Relaxed structures: Pb(001) on BaO(001) (rock salt structure)

The metal film is strained to fit the substrate, and the learned potential PET-MAD placed it. DFT then relaxed the substrate's upper half and the film's two nearest planes, with the rest of the film rigid.

The interface (27 Ba, 27 O and 44 Pb atoms), relaxed in r2SCAN+rVV10:
98
Lattice="-11.7049 0 0 -3.9016 -11.7049 0 0 0 27.4815" pbc="T T F"
Ba -13.657 -9.758 5.5
Ba -9.756 -9.758 5.5
Ba -5.854 -9.758 5.5
Ba -9.756 -5.856 5.5
Ba -5.854 -5.856 5.5
Ba -1.952 -5.856 5.5
Ba -9.756 -1.955 5.5
Ba -5.854 -1.955 5.5
Ba -1.952 -1.955 5.5
O -11.732 -7.819 5.596
O -7.83 -7.819 5.596
O -3.928 -7.819 5.596
O -11.732 -3.918 5.596
O -7.83 -3.918 5.596
O -3.928 -3.918 5.596
O -7.83 -0.016 5.596
O -3.928 -0.016 5.596
O -0.027 -0.016 5.596
O -13.656 -9.754 8.231
O -9.754 -9.754 8.231
O -5.853 -9.754 8.231
Ba -11.705 -7.803 8.231
Ba -7.803 -7.803 8.231
Ba -3.902 -7.803 8.231
O -9.754 -5.853 8.231
O -5.853 -5.853 8.231
O -1.951 -5.853 8.231
Ba -11.705 -3.902 8.231
Ba -7.803 -3.902 8.231
Ba -3.902 -3.902 8.231
O -9.754 -1.951 8.231
O -5.853 -1.951 8.231
O -1.951 -1.951 8.231
Ba -7.803 0 8.231
Ba -3.902 0 8.231
Ba 0 0 8.231
O -11.721 -11.692 10.823
Ba -5.864 -9.764 10.837
O -11.709 -7.811 10.821
O -11.717 -3.932 10.818
O -7.808 -3.872 10.819
O -3.906 -3.898 10.813
Ba -13.629 -5.823 11.037
Ba -9.836 -5.802 11.043
Ba -5.88 -5.693 11.018
Ba -1.911 -2.114 11.042
Ba -5.868 -1.982 11.039
O -7.8 -11.675 11.118
O -3.936 -11.667 11.113
Ba -9.896 -9.756 11.1
Ba -13.536 -9.748 11.079
O -7.783 -7.836 11.105
O -3.94 -7.824 11.111
Ba -9.658 -1.986 11.062
Pb -7.549 -11.593 13.492
Pb -4.204 -11.394 13.475
Pb -7.5 -8.111 13.454
Pb -4.177 -7.955 13.472
Pb -12.94 -6.712 14.583
Pb -5.92 -4.706 14.625
Pb -2.275 -3.325 14.598
Pb -10.674 -2.415 14.622
Pb -6.733 -1.277 14.592
Pb -11.816 -9.877 14.652
Pb -9.276 -5.728 14.688
Pb -9.223 -10.793 16.614
Pb -5.881 -9.78 16.693
Pb -3.542 -5.617 16.748
Pb -9.203 -0.348 16.734
Pb -14.204 -8.865 16.753
Pb -8.079 -3.502 16.829
Pb -4.601 -2.406 16.802
Pb -10.649 -7.738 16.851
Pb -7.099 -6.749 16.906
Pb -11.824 -4.49 16.881
Pb -1.11 -1.244 16.854
Pb -3.724 -10.915 19.369
Pb -11.882 -9.851 19.369
Pb -8.335 -8.787 19.369
Pb -4.788 -7.723 19.369
Pb -12.946 -6.659 19.369
Pb -9.399 -5.595 19.369
Pb -5.852 -4.531 19.369
Pb -2.305 -3.467 19.369
Pb -10.463 -2.403 19.369
Pb -6.916 -1.339 19.369
Pb -3.369 -0.275 19.369
Pb -9.576 -10.915 21.846
Pb -6.029 -9.851 21.846
Pb -14.187 -8.787 21.846
Pb -10.64 -7.723 21.846
Pb -7.093 -6.659 21.846
Pb -3.546 -5.595 21.846
Pb -11.704 -4.531 21.846
Pb -8.157 -3.467 21.846
Pb -4.61 -2.403 21.846
Pb -1.063 -1.339 21.846
Pb -9.221 -0.275 21.846

The substrate's slab alone (27 Ba and 27 O atoms), relaxed in r2SCAN+rVV10:
54
Lattice="-11.7049 0 0 -3.9016 -11.7049 0 0 0 27.4815" pbc="T T F"
Ba -13.657 -9.758 5.5
Ba -9.756 -9.758 5.5
Ba -5.854 -9.758 5.5
Ba -9.756 -5.856 5.5
Ba -5.854 -5.856 5.5
Ba -1.952 -5.856 5.5
Ba -9.756 -1.955 5.5
Ba -5.854 -1.955 5.5
Ba -1.952 -1.955 5.5
O -11.732 -7.819 5.596
O -7.83 -7.819 5.596
O -3.928 -7.819 5.596
O -11.732 -3.918 5.596
O -7.83 -3.918 5.596
O -3.928 -3.918 5.596
O -7.83 -0.016 5.596
O -3.928 -0.016 5.596
O -0.027 -0.016 5.596
O -13.656 -9.754 8.231
O -9.754 -9.754 8.231
O -5.853 -9.754 8.231
Ba -11.705 -7.803 8.231
Ba -7.803 -7.803 8.231
Ba -3.902 -7.803 8.231
O -9.754 -5.853 8.231
O -5.853 -5.853 8.231
O -1.951 -5.853 8.231
Ba -11.705 -3.902 8.231
Ba -7.803 -3.902 8.231
Ba -3.902 -3.902 8.231
O -9.754 -1.951 8.231
O -5.853 -1.951 8.231
O -1.951 -1.951 8.231
Ba -7.803 0 8.231
Ba -3.902 0 8.231
Ba 0 0 8.231
O -11.72 -11.694 10.865
O -11.711 -7.819 10.866
O -7.824 -7.795 10.878
O -3.942 -7.805 10.869
O -11.713 -3.901 10.866
O -7.807 -3.908 10.865
O -3.909 -3.91 10.864
O -3.903 -0.007 10.876
O -0.026 -0.034 10.87
Ba -9.746 -9.762 10.972
Ba -5.853 -9.754 10.959
Ba -13.647 -9.742 10.96
Ba -9.738 -5.861 10.96
Ba -5.843 -5.877 10.972
Ba -13.643 -5.825 10.952
Ba -9.765 -1.953 10.957
Ba -5.858 -1.968 10.952
Ba -1.952 -1.922 10.977

The strained film alone (44 Pb atoms), relaxed in r2SCAN+rVV10:
44
Lattice="-11.7049 0 0 -3.9016 -11.7049 0 0 0 27.4815" pbc="T T F"
Pb -3.634 -10.843 14.414
Pb -8.028 -8.823 14.405
Pb -9.378 -5.608 14.44
Pb -10.516 -2.423 14.417
Pb -11.983 -9.886 14.488
Pb -4.849 -7.68 14.469
Pb -12.921 -6.709 14.475
Pb -6.019 -4.502 14.461
Pb -2.123 -3.484 14.461
Pb -7.075 -1.337 14.48
Pb -3.112 -0.302 14.478
Pb -9.507 -10.913 16.635
Pb -4.591 -2.371 16.613
Pb -10.553 -7.745 16.667
Pb -3.588 -5.517 16.728
Pb -5.951 -9.85 16.776
Pb -14.215 -8.72 16.773
Pb -7.098 -6.616 16.757
Pb -11.669 -4.589 16.758
Pb -8.244 -3.436 16.752
Pb -0.984 -1.361 16.763
Pb -9.318 -0.251 16.764
Pb -3.724 -10.915 19.369
Pb -11.882 -9.851 19.369
Pb -8.335 -8.787 19.369
Pb -4.788 -7.723 19.369
Pb -12.946 -6.659 19.369
Pb -9.399 -5.595 19.369
Pb -5.852 -4.531 19.369
Pb -2.305 -3.467 19.369
Pb -10.463 -2.403 19.369
Pb -6.916 -1.339 19.369
Pb -3.369 -0.275 19.369
Pb -9.576 -10.915 21.846
Pb -6.029 -9.851 21.846
Pb -14.187 -8.787 21.846
Pb -10.64 -7.723 21.846
Pb -7.093 -6.659 21.846
Pb -3.546 -5.595 21.846
Pb -11.704 -4.531 21.846
Pb -8.157 -3.467 21.846
Pb -4.61 -2.403 21.846
Pb -1.063 -1.339 21.846
Pb -9.221 -0.275 21.846

The substrate's slab alone (27 Ba and 27 O atoms), relaxed in r2SCAN+rVV10:
54
Lattice="-11.7049 0 0 -3.9016 -11.7049 0 0 0 27.4815" pbc="T T F"
Ba -13.657 -9.758 5.5
Ba -9.756 -9.758 5.5
Ba -5.854 -9.758 5.5
Ba -9.756 -5.856 5.5
Ba -5.854 -5.856 5.5
Ba -1.952 -5.856 5.5
Ba -9.756 -1.955 5.5
Ba -5.854 -1.955 5.5
Ba -1.952 -1.955 5.5
O -11.732 -7.819 5.596
O -7.83 -7.819 5.596
O -3.928 -7.819 5.596
O -11.732 -3.918 5.596
O -7.83 -3.918 5.596
O -3.928 -3.918 5.596
O -7.83 -0.016 5.596
O -3.928 -0.016 5.596
O -0.027 -0.016 5.596
O -13.656 -9.754 8.231
O -9.754 -9.754 8.231
O -5.853 -9.754 8.231
Ba -11.705 -7.803 8.231
Ba -7.803 -7.803 8.231
Ba -3.902 -7.803 8.231
O -9.754 -5.853 8.231
O -5.853 -5.853 8.231
O -1.951 -5.853 8.231
Ba -11.705 -3.902 8.231
Ba -7.803 -3.902 8.231
Ba -3.902 -3.902 8.231
O -9.754 -1.951 8.231
O -5.853 -1.951 8.231
O -1.951 -1.951 8.231
Ba -7.803 0 8.231
Ba -3.902 0 8.231
Ba 0 0 8.231
O -15.584 -11.698 10.861
O -11.682 -11.698 10.861
O -7.78 -11.698 10.861
O -11.682 -7.797 10.861
O -7.78 -7.797 10.861
O -3.879 -7.797 10.861
O -11.682 -3.895 10.861
O -7.78 -3.895 10.861
O -3.879 -3.895 10.861
Ba -13.659 -9.753 10.954
Ba -9.757 -9.753 10.954
Ba -5.855 -9.753 10.954
Ba -9.757 -5.852 10.954
Ba -5.856 -5.852 10.954
Ba -1.954 -5.852 10.954
Ba -9.757 -1.95 10.954
Ba -5.855 -1.95 10.954
Ba -1.954 -1.95 10.954

The strained film alone (44 Pb atoms), relaxed in r2SCAN+rVV10:
44
Lattice="-11.7049 0 0 -3.9016 -11.7049 0 0 0 27.4815" pbc="T T F"
Pb -15.165 -10.771 13.242
Pb -11.618 -9.707 13.242
Pb -8.071 -8.643 13.242
Pb -4.524 -7.579 13.242
Pb -12.682 -6.515 13.242
Pb -9.135 -5.451 13.242
Pb -5.588 -4.387 13.242
Pb -2.041 -3.323 13.242
Pb -10.199 -2.259 13.242
Pb -6.652 -1.194 13.242
Pb -3.105 -0.13 13.242
Pb -9.312 -10.772 15.511
Pb -5.765 -9.708 15.511
Pb -13.923 -8.643 15.511
Pb -10.376 -7.579 15.511
Pb -6.83 -6.515 15.511
Pb -3.283 -5.451 15.511
Pb -11.441 -4.387 15.511
Pb -7.894 -3.323 15.511
Pb -4.347 -2.259 15.511
Pb -0.8 -1.195 15.511
Pb -8.958 -0.131 15.511
Pb -15.163 -10.768 18.145
Pb -11.616 -9.703 18.145
Pb -8.069 -8.639 18.145
Pb -4.522 -7.575 18.145
Pb -12.68 -6.511 18.145
Pb -9.133 -5.447 18.145
Pb -5.586 -4.383 18.145
Pb -2.039 -3.319 18.145
Pb -10.197 -2.255 18.145
Pb -6.65 -1.191 18.145
Pb -3.103 -0.127 18.145
Pb -9.311 -10.768 20.622
Pb -5.764 -9.703 20.622
Pb -13.922 -8.639 20.622
Pb -10.375 -7.575 20.622
Pb -6.828 -6.511 20.622
Pb -3.281 -5.447 20.622
Pb -11.439 -4.383 20.622
Pb -7.892 -3.319 20.622
Pb -4.345 -2.255 20.622
Pb -0.798 -1.191 20.622
Pb -8.956 -0.127 20.622
